Relaxed crystal structures

Rb2SiH6 (Fm-3m), relaxed in r2SCAN+rVV10:
{"group": "Fm-3m", "cell": {"a": 8.033}, "sites": [["Rb", "8c", 0.25, 0.25, 0.25], ["Si", "4a", 0, 0, 0], ["H", "24e", 0.2, 0, 0]]}

NaGaH4 (Cmcm), relaxed in r2SCAN+rVV10:
{"group": "Cmcm", "cell": {"a": 6.909, "b": 6.285, "c": 6.982}, "sites": [["Na", "4c", 0, 0.6529, 0.25], ["Ga", "4c", 0, 0.1545, 0.25], ["H", "8g", 0.1848, 0.0057, 0.25], ["H", "8f", 0, 0.3064, 0.0696]]}

CsInH4 (I-42m), relaxed in r2SCAN+rVV10:
{"group": "I-42m", "cell": {"a": 6, "c": 7.888}, "sites": [["Cs", "2a", 0, 0, 0], ["In", "2b", 0, 0, 0.5], ["H", "8i", 0.1667, 0.1667, 0.3653]]}

LiGaH4 (I-4), relaxed in r2SCAN+rVV10:
{"group": "I-4", "cell": {"a": 4.867, "c": 6.741}, "sites": [["Ga", "2a", 0, 0, 0], ["Li", "2c", 0, 0.5, 0.25], ["H", "8g", 0.1735, 0.2057, 0.1314]]}

LiAlH4 (I-4), relaxed in r2SCAN+rVV10:
{"group": "I-4", "cell": {"a": 5.147, "c": 6.247}, "sites": [["Al", "2a", 0, 0, 0], ["Li", "2c", 0, 0.5, 0.25], ["H", "8g", 0.1564, 0.2104, 0.1433]]}

LiGaH4 (Cmcm), relaxed in r2SCAN+rVV10:
{"group": "Cmcm", "cell": {"a": 6.401, "b": 6.684, "c": 6.079}, "sites": [["Li", "4c", 0, 0.4198, 0.25], ["Ga", "4c", 0, 0.8325, 0.25], ["H", "8f", 0, 0.6819, 0.4534], ["H", "8g", 0.2009, 0.9667, 0.25]]}

LiGaH4 (Cmcm), relaxed in PBEsol:
{"group": "Cmcm", "cell": {"a": 6.376, "b": 6.451, "c": 6.167}, "sites": [["Li", "4c", 0, 0.4098, 0.25], ["Ga", "4c", 0, 0.8356, 0.25], ["H", "8f", 0, 0.6781, 0.4512], ["H", "8g", 0.2026, 0.9768, 0.25]]}

NaInH4 (Cmcm), relaxed in r2SCAN+rVV10:
{"group": "Cmcm", "cell": {"a": 7.241, "b": 6.673, "c": 7.182}, "sites": [["Na", "4c", 0, 0.3677, 0.25], ["In", "4c", 0, 0.8561, 0.25], ["H", "8f", 0, 0.6922, 0.4434], ["H", "8g", 0.1967, 1.0127, 0.25]]}

LiGaH4 (I-42m), relaxed in r2SCAN+rVV10:
{"group": "I-42m", "cell": {"a": 4.429, "c": 6.23}, "sites": [["Li", "2a", 0, 0, 0], ["Ga", "2b", 0, 0, 0.5], ["H", "8i", 0.2081, 0.2081, 0.3556]]}

LiGaH4 (I-42m), relaxed in PBEsol:
{"group": "I-42m", "cell": {"a": 4.525, "c": 5.772}, "sites": [["Li", "2a", 0, 0, 0], ["Ga", "2b", 0, 0, 0.5], ["H", "8i", 0.2036, 0.2036, 0.34]]}

RbInH4 (I41/a), relaxed in r2SCAN+rVV10:
{"group": "I4_1/a", "origin": 2, "cell": {"a": 5.577, "c": 13.804}, "sites": [["Rb", "4a", 0, 0.25, 0.125], ["In", "4b", 0, 0.25, 0.625], ["H", "16f", 0.2562, 0.3086, 0.5535]]}

LiGaH4 (Cmcm), relaxed in r2SCAN+rVV10:
{"group": "Cmcm", "cell": {"a": 5.217, "b": 7.704, "c": 6.205}, "sites": [["Li", "4a", 0, 0, 0], ["Ga", "4c", 0, 0.3563, 0.25], ["H", "8f", 0, 0.248, 0.0361], ["H", "8g", 0.2486, 0.479, 0.25]]}

LiGaH4 (I41/a), relaxed in r2SCAN+rVV10:
{"group": "I4_1/a", "origin": 2, "cell": {"a": 4.514, "c": 11.171}, "sites": [["Li", "4a", 0, 0.25, 0.125], ["Ga", "4b", 0, 0.25, 0.625], ["H", "16f", 0.2578, 0.404, 0.5492]]}
